Relaxed structures: Fm-3m TiN(100) on F-43m HfPdSn(100)

9 cells of TiN(100) on 4 of HfPdSn(100), with [01-1] along [01-1]; the film is strained by −0.8% and −0.8% in the plane and +0.5% along its normal. The learned potential PET-MAD placed the film on the substrate, for up to three pairs of terminations. DFT then relaxed up to 6 Å on each side of the interface, with the rest of the substrate held and the rest of the film rigid, and the same atoms of each slab alone.

The interface (28 Hf, 54 N, 28 Pd, 28 Sn and 54 Ti atoms), relaxed in r2SCAN+rVV10:
192
Lattice="0 8.911 0 -8.911 0 0 0 0 48" pbc="T T F"
Pd -2.224 4.452 7.058
Pd -6.68 8.907 7.058
Sn -2.226 2.048 8.204
Sn -6.682 2.405 8.201
Sn -6.682 6.503 8.204
Sn -2.226 6.86 8.201
Hf -4.443 0.002 8.429
Hf -0.012 0.003 8.427
Hf -8.899 4.457 8.429
Hf -4.468 4.459 8.427
Pd -8.91 2.229 9.945
Pd -4.455 2.228 9.946
Pd -4.454 6.684 9.945
Pd 0 6.684 9.946
Sn -8.909 0 11.51
Sn -4.458 0.001 11.512
Hf -6.682 2.232 11.492
Hf -2.227 2.225 11.492
Sn -4.453 4.456 11.51
Sn -0.002 4.456 11.512
Hf -6.682 6.68 11.492
Hf -2.227 6.688 11.492
Pd -6.683 0 13.068
Pd -2.228 0 13.068
Pd -6.683 4.455 13.068
Pd -2.228 4.455 13.068
Hf -4.455 0 14.643
Hf 0 0 14.643
Sn -6.683 2.228 14.643
Sn -2.228 2.228 14.643
Hf -4.455 4.455 14.643
Hf 0 4.455 14.643
Sn -6.683 6.683 14.643
Sn -2.228 6.683 14.643
Pd -4.455 2.228 16.218
Pd 0 2.228 16.218
Pd -4.455 6.683 16.218
Pd 0 6.683 16.218
Sn -4.455 0 17.794
Sn 0 0 17.794
Hf -6.683 2.228 17.794
Hf -2.228 2.228 17.794
Sn -4.455 4.455 17.794
Sn 0 4.455 17.794
Hf -6.683 6.683 17.794
Hf -2.228 6.683 17.794
Pd -6.683 0 19.369
Pd -2.228 0 19.369
Pd -6.683 4.455 19.369
Pd -2.228 4.455 19.369
Hf -4.455 0 20.944
Hf 0 0 20.944
Sn -6.683 2.228 20.944
Sn -2.228 2.228 20.944
Hf -4.455 4.455 20.944
Hf 0 4.455 20.944
Sn -6.683 6.683 20.944
Sn -2.228 6.683 20.944
Pd -4.455 2.228 22.52
Pd 0 2.228 22.52
Pd -4.455 6.683 22.52
Pd 0 6.683 22.52
Sn -8.904 0.004 24.043
Sn -4.464 8.908 24.043
Hf -6.675 2.264 24.126
Hf -2.235 2.251 24.059
Hf -6.692 6.647 24.126
Hf -2.221 6.662 24.059
Sn -8.88 4.446 24.179
Sn -4.488 4.466 24.179
Pd -6.684 0 25.613
Pd -2.228 0.001 25.569
Pd -2.228 4.456 25.619
Pd -6.684 4.456 25.806
Hf -4.514 0.443 27.058
Sn -2.355 2.307 27.136
Sn -2.104 6.607 27.136
Hf -8.855 8.47 27.058
Sn -6.774 2.297 27.374
Sn -6.596 6.615 27.374
Hf -0.179 4.43 27.679
Hf -4.28 4.484 27.679
Pd -0.239 1.652 28.431
Pd -4.22 7.262 28.431
N -3.782 4.422 29.98
N -0.679 4.492 29.98
Ti -2.255 2.933 30.184
Ti -2.207 5.98 30.184
Ti -2.231 0.002 30.323
N -3.721 1.464 30.289
N -6.686 4.457 30.334
N -0.74 7.45 30.289
Ti -5.236 0.011 30.423
N -6.678 1.467 30.403
N -0.761 1.505 30.434
Ti -5.221 2.887 30.35
Ti -8.072 2.996 30.421
Ti -5.3 5.918 30.421
Ti -8.152 6.028 30.35
N -6.695 7.447 30.403
N -3.7 7.409 30.435
Ti -8.136 8.903 30.423
N -2.231 2.995 32.34
N -2.231 5.919 32.34
N -8.174 0.007 32.425
N -2.231 0.002 32.367
Ti -3.684 1.499 32.443
Ti -0.783 1.509 32.447
N -8.18 2.978 32.412
N -5.188 2.972 32.394
Ti -3.704 4.446 32.364
Ti -0.757 4.469 32.364
N -8.185 5.942 32.394
N -5.193 5.936 32.412
Ti -3.679 7.405 32.447
Ti -0.778 7.415 32.443
N -5.199 8.907 32.425
Ti -6.676 1.511 32.503
Ti -6.686 4.457 32.468
Ti -6.696 7.403 32.503
Ti -5.199 0.006 34.541
Ti -2.231 0.002 34.536
N -0.748 1.492 34.547
Ti -8.166 2.976 34.517
Ti -5.192 2.964 34.519
Ti -2.241 2.973 34.528
N -3.707 4.46 34.517
N -0.754 4.455 34.517
Ti -5.207 5.938 34.517
Ti -2.22 5.941 34.527
Ti -8.181 5.95 34.519
N -3.714 7.423 34.547
Ti -8.174 8.908 34.541
N -6.686 1.485 34.583
N -3.712 1.487 34.553
N -6.686 4.457 34.563
N -6.686 7.429 34.583
N -0.749 7.428 34.553
N -8.17 0.001 36.629
N -5.2 0.001 36.629
N -2.229 0.001 36.629
N -8.17 2.971 36.629
N -5.2 2.971 36.629
N -2.229 2.971 36.629
N -8.17 5.942 36.629
N -5.2 5.942 36.629
N -2.229 5.942 36.629
Ti -6.687 1.487 36.66
Ti -3.716 1.487 36.66
Ti -0.746 1.487 36.66
Ti -6.687 4.458 36.66
Ti -3.716 4.458 36.66
Ti -0.746 4.458 36.66
Ti -6.687 7.428 36.66
Ti -3.716 7.428 36.66
Ti -0.746 7.428 36.66
Ti -8.172 0.001 38.745
Ti -5.202 0.001 38.745
Ti -2.231 0.001 38.745
Ti -8.172 2.971 38.745
Ti -5.202 2.971 38.745
Ti -2.231 2.971 38.745
Ti -8.172 5.941 38.745
Ti -5.202 5.941 38.745
Ti -2.231 5.941 38.745
N -6.685 1.486 38.765
N -3.714 1.486 38.765
N -0.744 1.486 38.765
N -6.685 4.456 38.765
N -3.714 4.456 38.765
N -0.744 4.456 38.765
N -6.685 7.426 38.765
N -3.714 7.426 38.765
N -0.744 7.426 38.765
Ti -6.684 1.485 40.753
Ti -3.714 1.485 40.753
Ti -0.744 1.485 40.753
Ti -6.684 4.455 40.753
Ti -3.714 4.455 40.753
Ti -0.744 4.455 40.753
Ti -6.684 7.426 40.753
Ti -3.714 7.426 40.753
Ti -0.744 7.426 40.753
N -8.168 0.002 40.944
N -5.198 0.002 40.944
N -2.228 0.002 40.944
N -8.168 2.972 40.944
N -5.198 2.972 40.944
N -2.228 2.972 40.944
N -8.168 5.943 40.944
N -5.198 5.943 40.944
N -2.228 5.943 40.944

The strained slab of Fm-3m TiN(100) alone (54 N and 54 Ti atoms), relaxed in r2SCAN+rVV10:
108
Lattice="0 8.911 0 -8.911 0 0 0 0 24" pbc="T T F"
N -6.687 1.489 6.673
N -3.717 1.489 6.673
N -0.747 1.489 6.673
N -6.687 4.459 6.673
N -3.717 4.459 6.673
N -0.747 4.459 6.673
N -6.687 7.429 6.673
N -3.717 7.429 6.673
N -0.747 7.429 6.673
Ti -8.173 0.004 6.849
Ti -5.202 0.004 6.849
Ti -2.232 0.004 6.849
Ti -8.173 2.974 6.849
Ti -5.202 2.974 6.849
Ti -2.232 2.974 6.849
Ti -8.172 5.944 6.849
Ti -5.202 5.944 6.849
Ti -2.232 5.944 6.849
N -8.172 0.004 8.822
N -5.202 0.004 8.822
N -2.232 0.004 8.822
N -8.172 2.974 8.822
N -5.202 2.974 8.822
N -2.232 2.974 8.822
N -8.172 5.944 8.822
N -5.202 5.944 8.822
N -2.232 5.944 8.822
Ti -6.687 1.489 8.886
Ti -3.717 1.489 8.886
Ti -0.747 1.489 8.886
Ti -6.687 4.459 8.886
Ti -3.717 4.459 8.886
Ti -0.747 4.459 8.886
Ti -6.687 7.43 8.886
Ti -3.717 7.43 8.886
Ti -0.747 7.43 8.886
Ti -8.172 0.004 10.929
Ti -5.202 0.004 10.929
Ti -2.232 0.004 10.929
Ti -8.172 2.974 10.929
Ti -5.202 2.974 10.929
Ti -2.232 2.974 10.929
Ti -8.172 5.944 10.929
Ti -5.202 5.944 10.929
Ti -2.232 5.944 10.929
N -6.687 1.489 10.98
N -3.717 1.489 10.98
N -0.747 1.489 10.98
N -6.687 4.459 10.98
N -3.717 4.459 10.98
N -0.747 4.459 10.98
N -6.687 7.43 10.98
N -3.717 7.43 10.98
N -0.747 7.43 10.98
N -8.171 0.003 13.047
N -5.201 0.003 13.047
N -2.231 0.003 13.047
N -8.171 2.973 13.047
N -5.201 2.973 13.047
N -2.231 2.973 13.047
N -8.171 5.944 13.047
N -5.201 5.944 13.047
N -2.231 5.944 13.047
Ti -6.688 1.489 13.078
Ti -3.717 1.489 13.078
Ti -0.747 1.489 13.078
Ti -6.688 4.46 13.078
Ti -3.717 4.46 13.078
Ti -0.747 4.46 13.078
Ti -6.688 7.43 13.078
Ti -3.717 7.43 13.078
Ti -0.747 7.43 13.078
Ti -8.173 0.002 15.163
Ti -5.202 0.002 15.163
Ti -2.232 0.002 15.163
N -6.686 1.488 15.183
N -3.715 1.488 15.183
N -0.745 1.488 15.183
Ti -8.173 2.973 15.163
Ti -5.202 2.973 15.163
Ti -2.232 2.973 15.163
N -6.686 4.458 15.183
N -3.715 4.458 15.183
N -0.745 4.458 15.183
Ti -8.173 5.943 15.163
Ti -5.202 5.943 15.163
Ti -2.232 5.943 15.163
N -6.686 7.428 15.183
N -3.715 7.428 15.183
N -0.745 7.428 15.183
Ti -6.685 1.487 17.171
Ti -3.715 1.487 17.171
Ti -0.745 1.487 17.171
Ti -6.685 4.457 17.171
Ti -3.715 4.457 17.171
Ti -0.745 4.457 17.171
Ti -6.685 7.428 17.171
Ti -3.715 7.428 17.171
Ti -0.745 7.428 17.171
N -8.169 0.004 17.362
N -5.199 0.004 17.362
N -2.229 0.004 17.362
N -8.169 2.974 17.362
N -5.199 2.974 17.362
N -2.229 2.974 17.362
N -8.169 5.945 17.362
N -5.199 5.945 17.362
N -2.229 5.945 17.362
